Relaxed structures from a DFT study of an O vacancy holding one H in amorphous In-Ga oxide (In:Ga = 3:1)

They can include metastable forms and reference structures, such as a clean host or a free molecule. Learned potentials proposed many of the starting structures, and made any amorphous part.

A periodic cell (Ga18HIn54O107, charge +1), relaxed in r2SCAN:
180
Lattice="13.2457 0 0 0 13.2457 0 0 0 13.2457" pbc="T T T"
O 8.185 6.926 0.007
O 5.684 11.891 0.019
O 10.064 4.952 0.058
In 3.63 8.305 0.079
O 1.921 11.353 0.298
In 13.1 11.351 0.255
O 6.507 1.357 0.397
Ga 7.201 8.444 0.375
O 3.59 0.219 0.488
In 12.885 1.726 0.635
In 12.091 4.995 0.578
O 11.457 10.061 0.729
O 3.401 6.22 0.931
H 6.792 3.706 1.016
In 8.163 5.107 0.983
O 4.009 3.228 1.063
O 11.928 13.155 1.085
In 9.787 0.378 1.196
O 9.109 2.419 1.398
O 1.012 5.093 1.489
O 1.375 1.343 1.713
In 12.215 8.217 1.69
In 5.336 13.139 1.686
In 9.359 10.126 1.778
O 8.587 12.084 1.807
O 1.023 8.522 1.87
Ga 7.319 2.267 1.986
O 12.205 3.31 1.967
O 3.955 8.829 2.049
In 2.18 12.592 1.958
In 4.697 5.009 2.113
O 7.411 9.05 2.082
O 6.586 5.84 2.286
O 11.819 6.211 2.292
O 0.335 11.561 2.521
In 1.998 6.845 2.595
In 2.96 2.354 2.681
O 10.321 8.41 2.76
O 9.361 4.925 2.906
O 6.717 0.829 3.047
O 5.681 11.537 2.999
Ga 0.199 4.33 3.136
Ga 4.479 10.181 3.111
O 3.615 0.468 3.216
In 10.404 2.994 3.212
In 11.93 12.63 3.234
O 10.386 0.856 3.297
Ga 10.303 6.519 3.365
O 10.62 11.033 3.49
O 2.922 11.166 3.535
O 7.143 3.272 3.608
O 4.372 3.503 3.732
O 3.59 5.995 3.658
In 1.119 9.925 3.657
In 7.6 12.182 3.684
O 1.593 3.222 3.96
In 7.027 8.476 3.997
In 7.52 5.253 4.121
O 0.841 5.81 4.087
O 12.639 8.686 4.06
O 8.634 7.122 4.281
Ga 10.994 9.439 4.277
O 12.306 3.51 4.423
O 7.948 10.276 4.56
In 5.675 2.202 4.733
O 5.125 9.312 4.696
O 2.083 8.415 4.792
O 12.552 0.345 4.971
O 11.077 6.274 5.137
O 6.046 6.784 5.127
In 3.962 7.473 5.095
In 3.382 12.672 5.091
In 2.959 4.409 5.199
O 9.822 2.912 5.294
In 0.431 2.109 5.435
O 5.287 0.26 5.485
In 0.028 7.066 5.463
O 0.85 10.907 5.611
O 8.533 12.836 5.572
In 10.429 0.866 5.91
O 10.307 9.18 5.935
O 1.956 0.682 6.093
In 11.463 4.281 6.097
O 8.088 5.305 6.228
In 9.478 7.22 6.245
O 2.801 6.11 6.333
O 4.315 3.179 6.382
In 8.828 10.73 6.366
O 6.799 2.414 6.571
O 3.447 11.2 6.633
In 0.04 12.462 6.641
In 1.956 9.499 6.748
In 6.875 0.176 6.788
O 1.567 3.411 6.759
In 5.208 10.031 6.817
O 12.087 2.132 6.91
Ga 6.718 6.449 6.857
O 11.137 12.289 6.905
O 0.231 8.372 7.027
In 8.635 3.361 7.059
O 12.905 5.545 7.114
O 3.91 8.413 7.093
O 7.651 7.973 7.318
O 6.836 11.191 7.269
In 2.975 1.996 7.622
Ga 5.762 3.62 7.719
O 9.39 1.485 7.759
O 5.462 5.511 7.766
O 10.396 4.271 7.876
Ga 0.927 4.538 8.082
In 3.639 6.53 8.172
O 10.299 7.357 8.177
In 11.926 8.675 8.312
O 9.415 10.33 8.322
O 4.046 0.413 8.448
O 0.937 12.514 8.527
Ga 10.706 11.614 8.587
In 3.073 11.891 8.678
O 6.793 0.222 8.807
In 11.2 2.357 8.822
O 7.445 3.872 8.753
O 4.758 2.811 9
In 11.464 5.702 9.042
O 4.742 10.449 9.001
O 12.176 10.569 8.994
O 2.362 5.162 9.097
O 2.119 9.802 9.064
O 12.821 4.048 9.333
In 8.625 8.381 9.26
O 1.917 2.376 9.527
In 6.518 11.449 9.546
O 12.674 7.276 9.688
O 10.236 12.991 9.67
In 8.493 0.974 9.812
Ga 5.154 1.098 9.872
O 4.351 7.528 9.876
Ga 3.709 9.243 10.014
O 9.562 2.732 10.234
Ga 8.352 4.627 10.172
O 7.727 6.553 10.183
In 0.601 10.874 10.239
In 0.962 0.619 10.291
O 12.251 1.383 10.311
In 3.485 3.834 10.357
O 7.505 9.789 10.352
O 10.083 5.31 10.543
O 2.296 12.205 10.685
O 5.125 12.654 10.812
O 10.067 8.542 10.898
O 6.772 1.511 10.996
In 5.882 6.688 11.103
In 0.283 3.456 11.189
O 7.856 12.338 11.194
Ga 11.168 13.069 11.279
O 4.279 2.073 11.422
O 5.111 4.796 11.392
In 0.16 7.485 11.578
Ga 8.641 10.69 11.562
O 12.875 12.36 11.578
O 13.08 9.607 11.733
O 10.428 11.177 11.653
O 3.61 9.754 11.759
O 7.905 4.082 11.985
In 9.819 6.757 12.006
O 2.251 4.005 12.07
Ga 11.195 9.503 12.094
O 1.003 1.628 12.206
O 0.087 5.442 12.177
Ga 6.481 13.169 12.162
In 9.868 3.026 12.29
In 6.052 3.061 12.258
O 2.073 7.26 12.289
In 3.679 11.803 12.295
O 10.066 0.853 12.413
O 11.968 3.124 12.59
O 5.665 7.95 12.742
O 11.629 7.614 12.891
In 2.889 2.045 12.953
Ga 1.962 5.534 13.081
O 8.514 9.699 13.097

A periodic cell (Ga18HIn54O107, charge +1), relaxed in HSE06:
180
Lattice="13.2457 0 0 0 13.2457 0 0 0 13.2457" pbc="T T T"
O 10.072 4.924 0.042
O 8.218 6.906 0.018
O 5.649 11.922 0.017
In 3.653 8.3 0.079
O 1.893 11.384 0.301
In 13.083 11.374 0.268
O 6.482 1.388 0.383
Ga 7.22 8.417 0.373
O 3.566 0.232 0.493
In 12.895 1.73 0.637
In 12.085 4.979 0.598
O 11.475 10.056 0.713
H 6.814 3.718 0.981
In 8.178 5.092 0.985
O 3.403 6.226 0.951
O 3.937 3.249 1.101
O 11.945 13.166 1.098
In 9.807 0.381 1.206
O 9.105 2.398 1.425
O 1.016 5.096 1.514
O 1.353 1.337 1.739
In 12.206 8.22 1.681
In 5.313 13.154 1.681
In 9.359 10.125 1.766
O 8.613 12.085 1.812
O 0.997 8.509 1.914
Ga 7.315 2.257 1.981
O 12.209 3.313 1.974
O 3.952 8.868 2.023
In 2.163 12.598 1.966
In 4.68 5.005 2.134
O 7.429 9.019 2.079
O 6.579 5.802 2.282
O 11.794 6.226 2.272
O 0.335 11.562 2.543
In 1.982 6.838 2.607
In 2.934 2.35 2.701
O 10.327 8.42 2.75
O 9.366 4.919 2.902
O 6.705 0.819 3.027
O 5.668 11.547 2.979
Ga 4.465 10.194 3.113
O 3.593 0.468 3.216
In 10.411 2.983 3.217
Ga 0.205 4.33 3.153
In 11.941 12.636 3.248
O 10.415 0.858 3.29
Ga 10.298 6.523 3.365
O 10.639 11.036 3.46
O 2.911 11.178 3.549
O 7.121 3.269 3.597
O 3.577 6 3.663
In 1.109 9.925 3.676
In 7.585 12.181 3.661
O 4.356 3.493 3.75
O 1.593 3.234 3.986
In 7.03 8.478 3.993
In 7.529 5.247 4.103
O 0.81 5.83 4.093
O 12.628 8.696 4.098
O 8.636 7.116 4.279
Ga 10.985 9.452 4.264
O 12.307 3.509 4.428
O 7.915 10.287 4.539
In 5.677 2.216 4.744
O 5.119 9.314 4.688
O 2.095 8.432 4.8
O 12.565 0.351 4.982
O 11.072 6.269 5.141
O 6.054 6.808 5.124
In 3.963 7.479 5.092
In 3.379 12.687 5.09
In 2.978 4.399 5.217
O 9.835 2.892 5.294
In 0.434 2.114 5.45
O 5.276 0.282 5.484
In 13.236 7.07 5.465
O 0.831 10.89 5.636
O 8.516 12.821 5.571
In 10.441 0.866 5.931
O 10.245 9.195 5.889
O 1.96 0.689 6.095
In 11.469 4.271 6.099
O 8.082 5.276 6.195
In 9.496 7.236 6.243
O 2.854 6.101 6.327
O 4.323 3.174 6.398
In 8.771 10.714 6.351
O 6.805 2.408 6.576
O 3.425 11.219 6.635
In 0.054 12.464 6.645
In 1.949 9.493 6.746
In 6.862 0.163 6.774
O 1.577 3.406 6.771
Ga 6.739 6.432 6.836
In 5.162 10.049 6.807
O 12.094 2.153 6.914
O 11.174 12.327 6.926
O 0.251 8.339 7.043
In 8.643 3.354 7.052
O 12.904 5.523 7.123
O 3.896 8.423 7.092
O 6.796 11.175 7.249
O 7.699 7.925 7.327
In 2.983 1.996 7.625
Ga 5.773 3.619 7.725
O 9.406 1.49 7.755
O 5.478 5.513 7.757
O 10.402 4.266 7.867
Ga 0.932 4.527 8.095
In 3.659 6.527 8.165
O 10.348 7.375 8.166
O 9.39 10.345 8.285
In 12.001 8.636 8.38
O 4.036 0.415 8.454
O 0.935 12.521 8.533
Ga 10.699 11.598 8.566
O 7.465 3.89 8.738
In 3.059 11.9 8.684
O 6.809 0.193 8.789
In 11.21 2.35 8.821
O 4.773 2.808 9.006
In 11.46 5.683 9.034
O 4.727 10.464 9.005
O 12.165 10.551 8.996
O 2.387 5.154 9.08
O 2.108 9.823 9.072
In 8.652 8.388 9.254
O 12.832 4.041 9.359
O 1.935 2.372 9.525
In 6.507 11.445 9.547
O 12.697 7.214 9.719
O 10.203 12.947 9.676
In 8.496 0.961 9.79
Ga 5.149 1.093 9.868
O 4.334 7.542 9.868
Ga 3.695 9.259 10.017
O 9.591 2.689 10.221
Ga 8.329 4.676 10.161
O 7.704 6.571 10.175
In 0.587 10.899 10.239
In 0.964 0.637 10.296
O 12.244 1.33 10.283
O 7.529 9.802 10.326
In 3.495 3.833 10.353
O 10.066 5.325 10.524
O 2.283 12.219 10.689
O 5.114 12.657 10.807
O 10.074 8.518 10.895
O 6.774 1.498 10.968
In 5.862 6.697 11.08
In 0.305 3.492 11.217
O 7.833 12.331 11.209
Ga 11.163 13.07 11.263
O 4.294 2.092 11.429
O 5.132 4.795 11.361
In 0.169 7.48 11.603
Ga 8.632 10.696 11.568
O 12.862 12.35 11.591
O 13.073 9.587 11.685
O 10.417 11.164 11.658
O 3.621 9.759 11.769
O 7.927 4.068 11.946
In 9.841 6.747 12.013
O 2.265 4.031 12.061
Ga 11.203 9.504 12.076
O 1.017 1.658 12.207
In 6.088 3.063 12.207
O 0.092 5.445 12.223
Ga 6.462 13.175 12.155
In 9.89 3.019 12.252
O 2.07 7.266 12.324
In 3.656 11.81 12.301
O 10.093 0.857 12.431
O 11.984 3.117 12.588
O 5.681 7.931 12.734
O 11.633 7.618 12.885
In 2.907 2.062 12.952
Ga 1.97 5.537 13.108
O 8.507 9.694 13.097

A periodic cell (Ga18HIn54O107, charge +1), relaxed in r2SCAN:
180
Lattice="13.2457 0 0 0 13.2457 0 0 0 13.2457" pbc="T T T"
O 9.942 4.975 0.1
In 3.62 8.302 0.07
O 5.701 11.97 0.072
O 8.357 7.197 0.184
In 13.1 11.34 0.269
O 1.924 11.37 0.312
Ga 7.178 8.61 0.399
O 3.557 0.261 0.493
In 12.007 4.98 0.588
In 12.878 1.702 0.702
In 7.847 5.261 0.742
O 11.448 10.051 0.732
O 3.453 6.189 0.884
O 3.591 3.309 1.046
O 6.435 3.466 0.952
O 11.889 13.11 1.079
In 9.754 0.385 1.262
O 9.091 2.413 1.401
O 1.006 5.122 1.48
In 12.226 8.207 1.701
In 9.37 10.138 1.803
In 5.211 13.089 1.766
O 1.034 8.493 1.877
O 8.609 12.082 1.921
O 1.161 1.17 2.005
O 12.23 3.334 2
In 4.766 4.888 2.005
In 2.125 12.546 2.015
O 3.915 8.824 2.055
O 7.391 9.151 2.141
Ga 7.385 2.473 2.184
O 11.813 6.216 2.29
O 6.604 5.834 2.388
O 0.295 11.47 2.517
In 2.063 6.814 2.556
O 6.743 0.835 2.709
In 2.845 2.298 2.666
O 10.343 8.434 2.79
O 9.402 4.895 3.011
Ga 0.207 4.348 3.142
Ga 4.454 10.143 3.146
O 5.635 11.534 3.066
O 3.623 0.447 3.216
In 11.95 12.632 3.236
O 10.436 0.901 3.314
In 10.437 3.032 3.251
Ga 10.299 6.512 3.365
O 4.369 3.42 3.633
O 3.647 5.947 3.62
O 10.638 11.044 3.565
O 2.91 11.158 3.558
In 1.129 9.88 3.667
In 7.544 12.202 3.735
O 7.233 3.217 3.865
O 1.575 3.226 3.98
In 7.056 8.494 4.032
In 7.583 5.26 4.146
O 0.888 5.81 4.083
O 12.655 8.656 4.076
O 8.664 7.161 4.303
Ga 11.028 9.439 4.311
O 12.318 3.525 4.462
O 5.136 9.297 4.709
O 7.911 10.312 4.682
In 5.599 2.268 4.829
O 2.131 8.4 4.79
O 12.54 0.302 5.011
In 2.952 4.427 5.139
O 6.079 6.788 5.138
In 3.999 7.426 5.083
In 3.471 12.681 5.102
O 11.091 6.293 5.152
O 5.443 0.254 5.432
In 0.412 2.083 5.439
O 9.839 2.913 5.351
In 0.03 7.045 5.448
O 0.819 10.845 5.639
O 8.519 12.909 5.558
In 10.415 0.871 5.924
O 2 0.681 6.037
O 10.38 9.206 6.008
In 11.44 4.291 6.117
O 4.284 3.198 6.345
O 8.137 5.332 6.276
O 2.848 6.098 6.336
In 9.487 7.243 6.252
In 8.937 10.838 6.386
O 6.774 2.466 6.634
O 3.473 11.171 6.585
O 1.533 3.403 6.748
In 1.996 9.45 6.726
In 13.216 12.384 6.65
In 5.259 10.042 6.8
In 6.964 0.301 6.902
O 12.062 2.062 6.944
Ga 6.731 6.45 6.856
O 11.034 12.224 6.907
O 0.276 8.322 7.037
In 8.641 3.36 7.097
O 12.883 5.567 7.1
O 3.962 8.406 7.093
O 7.627 7.999 7.306
O 6.833 11.324 7.307
In 2.952 1.971 7.551
O 9.286 1.419 7.772
Ga 5.78 3.645 7.784
O 5.478 5.504 7.755
O 10.41 4.243 7.924
Ga 0.923 4.571 8.042
In 3.683 6.548 8.193
O 10.271 7.374 8.199
In 11.911 8.697 8.214
O 4.018 0.317 8.324
O 9.334 10.418 8.4
O 0.893 12.494 8.517
In 3.018 11.828 8.624
Ga 10.688 11.639 8.661
In 11.177 2.313 8.847
O 7.458 3.874 8.8
O 4.722 2.716 8.92
O 6.735 0.432 8.979
O 2.35 5.195 9.038
In 11.495 5.721 9.044
O 4.74 10.442 8.976
O 12.156 10.563 8.985
O 2.127 9.797 9.057
In 8.559 8.308 9.247
O 12.869 4.118 9.329
O 2.002 2.273 9.492
In 6.559 11.387 9.46
O 12.589 7.371 9.716
O 10.391 13.108 9.7
Ga 5.002 0.994 9.766
O 4.369 7.522 9.932
In 8.521 0.953 10.011
Ga 3.743 9.237 10.026
Ga 8.375 4.73 10.145
In 3.409 3.798 10.227
O 7.697 6.571 10.245
In 0.591 10.853 10.228
In 0.942 0.612 10.304
O 9.598 2.706 10.279
O 7.403 9.664 10.317
O 12.377 1.593 10.35
O 10.1 5.389 10.535
O 2.293 12.224 10.657
O 5.138 12.601 10.784
O 5.09 4.72 11.014
O 9.899 8.671 11.014
O 7.914 12.167 10.995
In 0.159 3.42 11.216
In 5.854 6.646 11.283
O 4.421 1.999 11.361
Ga 8.709 10.456 11.432
Ga 11.11 12.94 11.411
In 0.176 7.445 11.571
O 10.456 11.137 11.608
O 12.877 12.373 11.574
O 7.151 1.378 11.762
O 13.119 9.609 11.757
O 3.529 9.785 11.756
O 2.203 3.992 11.947
O 7.945 4.13 11.888
In 9.809 6.781 12.044
Ga 6.55 12.914 12.038
In 6.083 3.198 12.095
Ga 11.248 9.481 12.113
O 0.021 5.404 12.192
O 1.006 1.595 12.295
O 2.066 7.21 12.3
In 3.622 11.824 12.289
O 10.021 0.787 12.448
In 9.774 2.998 12.375
O 11.881 3.082 12.679
O 5.662 8.207 12.711
In 2.931 2.064 12.815
O 11.642 7.63 12.861
H 6.174 5.718 12.98
Ga 1.974 5.464 13.085
O 8.39 9.944 13.148

A periodic cell (Ga18HIn54O107, charge +1), relaxed in HSE06:
180
Lattice="13.2457 0 0 0 13.2457 0 0 0 13.2457" pbc="T T T"
O 5.692 12.018 0.05
O 9.933 4.953 0.096
O 8.334 7.15 0.142
In 3.634 8.293 0.07
O 1.896 11.401 0.307
In 13.085 11.364 0.284
Ga 7.176 8.569 0.395
O 3.552 0.261 0.497
In 11.988 4.959 0.612
In 12.889 1.703 0.704
In 7.789 5.226 0.66
O 11.467 10.049 0.728
O 6.426 3.399 0.912
O 3.449 6.188 0.897
O 3.56 3.311 1.071
O 11.905 13.122 1.097
In 9.768 0.385 1.29
O 9.092 2.401 1.41
O 1.013 5.128 1.505
In 12.224 8.217 1.71
In 9.365 10.125 1.786
In 5.204 13.09 1.762
O 1.018 8.486 1.922
O 8.634 12.067 1.916
O 1.173 1.179 1.994
O 12.246 3.332 2.012
In 4.745 4.882 2.013
O 3.921 8.862 2.026
In 2.117 12.552 2.013
O 7.405 9.101 2.134
Ga 7.382 2.458 2.174
O 11.798 6.235 2.272
O 6.615 5.751 2.362
O 0.303 11.484 2.538
In 2.048 6.806 2.562
O 6.758 0.808 2.681
In 2.836 2.296 2.685
O 10.345 8.445 2.784
O 5.64 11.535 3.043
O 9.456 4.872 3.073
Ga 4.447 10.155 3.146
O 3.605 0.444 3.21
Ga 0.217 4.359 3.154
O 10.453 0.902 3.305
In 10.461 3.018 3.269
In 11.963 12.642 3.255
Ga 10.31 6.512 3.379
O 10.654 11.058 3.536
O 4.357 3.421 3.649
O 3.638 5.958 3.621
O 2.906 11.168 3.562
In 1.119 9.887 3.685
In 7.554 12.2 3.705
O 7.216 3.207 3.85
O 1.583 3.244 3.996
In 7.057 8.493 4.031
In 7.618 5.244 4.116
O 0.864 5.839 4.09
O 12.639 8.681 4.106
O 8.666 7.155 4.301
Ga 11.009 9.464 4.304
O 12.321 3.547 4.466
O 7.885 10.32 4.647
O 5.126 9.302 4.705
O 2.135 8.425 4.807
In 5.6 2.298 4.85
O 12.566 0.342 5.006
O 6.082 6.813 5.125
In 3.992 7.436 5.079
In 3.437 12.69 5.097
In 2.974 4.424 5.152
O 11.095 6.31 5.17
O 5.385 0.288 5.421
O 9.859 2.881 5.364
In 0.417 2.119 5.453
In 13.243 7.061 5.451
O 8.494 12.893 5.583
O 0.818 10.857 5.651
O 1.986 0.688 6.049
In 10.444 0.883 5.971
O 10.304 9.239 5.968
In 11.453 4.293 6.127
O 8.135 5.298 6.234
In 9.505 7.268 6.249
O 2.906 6.089 6.33
O 4.298 3.195 6.362
In 8.845 10.813 6.38
O 6.79 2.441 6.645
O 3.438 11.196 6.597
In 0.029 12.432 6.64
In 1.976 9.459 6.731
O 1.557 3.41 6.757
Ga 6.753 6.425 6.821
In 5.186 10.051 6.792
In 6.889 0.261 6.867
O 12.085 2.131 6.946
O 11.133 12.315 6.932
O 0.266 8.33 7.04
In 8.654 3.354 7.084
O 12.896 5.567 7.097
O 3.932 8.413 7.096
O 7.681 7.938 7.317
O 6.768 11.292 7.273
In 2.966 1.972 7.555
O 5.506 5.495 7.745
O 9.364 1.465 7.81
Ga 5.808 3.634 7.804
O 10.414 4.269 7.918
Ga 0.939 4.582 8.047
In 3.717 6.539 8.186
O 10.313 7.413 8.194
O 4.019 0.317 8.323
In 11.972 8.688 8.296
O 9.292 10.528 8.369
O 0.899 12.503 8.532
Ga 10.694 11.676 8.625
In 3.014 11.841 8.65
O 7.489 3.863 8.79
O 6.756 0.386 8.935
In 11.191 2.351 8.851
O 4.756 2.704 8.938
O 2.392 5.182 9.017
In 11.499 5.727 9.041
O 4.728 10.446 8.981
O 12.127 10.566 9.015
O 2.115 9.825 9.075
In 8.568 8.241 9.264
O 12.898 4.172 9.352
In 6.573 11.358 9.433
O 2.036 2.263 9.48
O 12.62 7.337 9.744
O 10.385 13.101 9.732
Ga 5.018 0.983 9.762
In 8.531 0.968 9.946
O 4.351 7.53 9.926
Ga 3.728 9.247 10.032
Ga 8.383 4.72 10.149
In 3.408 3.782 10.228
O 7.66 6.539 10.224
In 0.572 10.887 10.236
In 0.944 0.635 10.306
O 12.425 1.661 10.314
O 9.615 2.708 10.299
O 7.424 9.634 10.272
O 10.085 5.432 10.515
O 2.274 12.24 10.675
O 5.13 12.592 10.756
O 5.093 4.704 10.991
O 9.901 8.643 11.015
O 7.896 12.126 10.979
In 0.151 3.439 11.234
In 5.834 6.629 11.257
O 4.407 1.994 11.372
Ga 8.687 10.424 11.428
Ga 11.051 12.882 11.445
O 7.124 1.367 11.637
In 0.179 7.441 11.602
O 10.423 11.104 11.64
O 12.838 12.382 11.586
O 13.11 9.601 11.725
O 3.552 9.792 11.769
O 2.201 4.004 11.946
O 7.946 4.104 11.883
Ga 6.546 12.909 11.99
In 6.081 3.177 12.06
In 9.841 6.766 12.071
Ga 11.254 9.472 12.111
O 0.011 5.404 12.238
O 1.013 1.613 12.297
O 2.056 7.213 12.334
In 3.611 11.833 12.292
In 9.78 2.971 12.385
O 10.016 0.771 12.484
O 11.881 3.071 12.694
O 5.662 8.158 12.705
In 2.932 2.07 12.83
O 11.645 7.64 12.868
H 6.117 5.666 12.972
Ga 1.97 5.46 13.105
O 8.379 9.904 13.143

A periodic cell (Ga18HIn54O107, charge +1), relaxed in r2SCAN:
180
Lattice="13.2457 0 0 0 13.2457 0 0 0 13.2457" pbc="T T T"
O 9.997 4.963 0.022
In 3.543 8.314 0.084
O 5.721 11.937 0.067
Ga 7.135 8.427 0.342
O 1.945 11.346 0.317
In 13.119 11.314 0.256
O 3.574 0.24 0.491
In 12.043 4.952 0.592
In 12.892 1.689 0.693
O 11.474 10.028 0.71
O 6.576 3.66 0.939
O 3.441 6.175 0.916
O 11.897 13.101 1.036
O 3.744 3.235 1.087
In 8.133 5.299 1.052
In 9.735 0.371 1.186
O 9.098 2.412 1.331
O 1.01 5.076 1.5
H 9.17 6.812 1.677
In 12.235 8.206 1.71
In 9.363 10.078 1.761
O 8.607 12.011 1.783
In 5.223 13.075 1.756
O 1.044 8.479 1.869
O 1.178 1.174 2.008
O 12.23 3.308 2.033
In 2.138 12.552 2.006
Ga 7.407 2.493 2.144
In 4.771 4.905 2.055
O 3.91 8.844 2.052
O 7.401 8.994 2.054
O 11.787 6.214 2.264
O 6.582 5.901 2.428
O 0.308 11.468 2.493
O 6.809 0.819 2.584
In 2.046 6.803 2.576
In 2.842 2.307 2.686
O 10.378 8.526 2.82
O 5.672 11.52 3.044
O 9.362 4.746 3.075
Ga 10.113 6.551 3.103
Ga 4.457 10.156 3.144
O 3.652 0.467 3.229
O 10.376 0.849 3.232
Ga 0.197 4.316 3.171
In 11.946 12.632 3.182
In 10.445 2.94 3.262
O 3.627 5.958 3.647
O 10.611 11.1 3.569
O 2.927 11.187 3.565
In 7.614 12.155 3.644
O 4.333 3.453 3.687
In 1.144 9.919 3.681
O 7.166 3.195 3.836
O 1.558 3.208 4.011
In 7.017 8.438 3.978
O 0.861 5.797 4.094
O 12.678 8.713 4.07
In 7.526 5.22 4.216
O 8.617 7.115 4.26
Ga 11.054 9.509 4.312
O 12.311 3.495 4.525
O 7.932 10.246 4.593
O 5.139 9.281 4.691
In 5.547 2.252 4.842
O 2.128 8.419 4.787
O 12.525 0.305 4.932
O 11.07 6.361 5.049
In 3.99 7.43 5.101
In 3.458 12.72 5.129
In 2.917 4.428 5.167
O 6.063 6.74 5.178
O 9.896 2.818 5.395
In 0.01 7.089 5.413
O 5.439 0.265 5.476
In 0.372 2.071 5.489
O 8.516 12.847 5.455
O 0.822 10.921 5.662
In 10.398 0.76 5.939
In 11.324 4.482 5.985
O 10.393 9.228 5.994
O 1.983 0.705 6.083
In 9.489 7.296 6.162
O 8.177 5.316 6.311
In 8.915 10.813 6.332
O 4.234 3.199 6.391
O 2.803 6.104 6.351
O 6.749 2.51 6.586
O 3.491 11.194 6.589
In 1.986 9.497 6.719
In 13.181 12.486 6.676
O 1.47 3.409 6.792
In 5.271 10.052 6.78
O 10.98 12.101 6.847
In 7.053 0.331 6.893
Ga 6.767 6.45 6.902
O 0.296 8.328 7.021
O 12.162 1.551 7.103
In 8.659 3.279 7.106
O 12.845 5.591 7.088
O 3.959 8.426 7.076
O 7.637 8.05 7.212
O 6.849 11.326 7.285
In 2.9 2.021 7.63
O 9.045 1.219 7.663
Ga 5.758 3.646 7.748
O 5.478 5.509 7.768
O 10.499 4.098 7.851
Ga 0.915 4.637 8.05
O 10.286 7.338 8.119
In 3.678 6.569 8.175
In 11.935 8.647 8.209
O 3.959 0.38 8.393
O 9.284 10.389 8.381
O 0.888 12.466 8.55
Ga 10.669 11.58 8.622
In 3.02 11.846 8.623
O 7.455 3.798 8.765
In 11.352 2.295 8.865
O 6.7 0.415 8.992
O 4.738 2.79 8.981
In 11.463 5.678 8.997
O 2.126 9.795 9.039
O 4.736 10.463 8.968
O 12.124 10.51 8.995
O 2.371 5.202 9.063
In 8.588 8.345 9.148
O 12.872 4.095 9.326
In 6.56 11.38 9.448
O 2.022 2.326 9.611
O 12.602 7.294 9.685
O 10.422 13.064 9.656
Ga 5.014 1.025 9.791
O 7.597 6.558 9.877
O 4.369 7.547 9.894
In 8.541 0.911 9.957
Ga 8.307 4.779 10.048
Ga 3.73 9.253 10.009
O 9.699 2.612 10.169
In 0.581 10.837 10.202
In 0.998 0.586 10.345
In 3.513 3.9 10.312
O 7.361 9.601 10.305
O 12.445 1.562 10.425
O 10.034 5.398 10.45
O 2.306 12.19 10.671
O 5.131 12.625 10.807
O 9.904 8.612 10.94
O 7.909 12.101 10.998
In 0.244 3.395 11.213
In 5.968 6.784 11.163
O 5.147 4.865 11.293
O 4.502 2.066 11.397
Ga 8.684 10.373 11.419
Ga 11.113 12.888 11.381
In 0.145 7.412 11.556
O 10.418 11.092 11.616
O 12.876 12.323 11.569
O 13.107 9.563 11.718
O 3.528 9.775 11.744
O 7.21 1.347 11.78
O 7.995 4.103 11.753
O 2.262 4.001 11.996
In 9.76 6.747 12.015
Ga 6.565 12.897 12.038
In 6.187 3.198 12.128
Ga 11.237 9.446 12.091
O 0.053 5.381 12.193
O 1.068 1.583 12.334
In 9.807 2.992 12.263
O 2.033 7.211 12.317
In 3.642 11.804 12.292
O 10.037 0.771 12.387
O 11.916 3.078 12.672
O 5.55 8.103 12.729
In 2.992 2.068 12.833
O 7.791 6.818 12.797
O 11.579 7.607 12.839
Ga 1.973 5.474 13.106
O 8.483 9.636 13.09
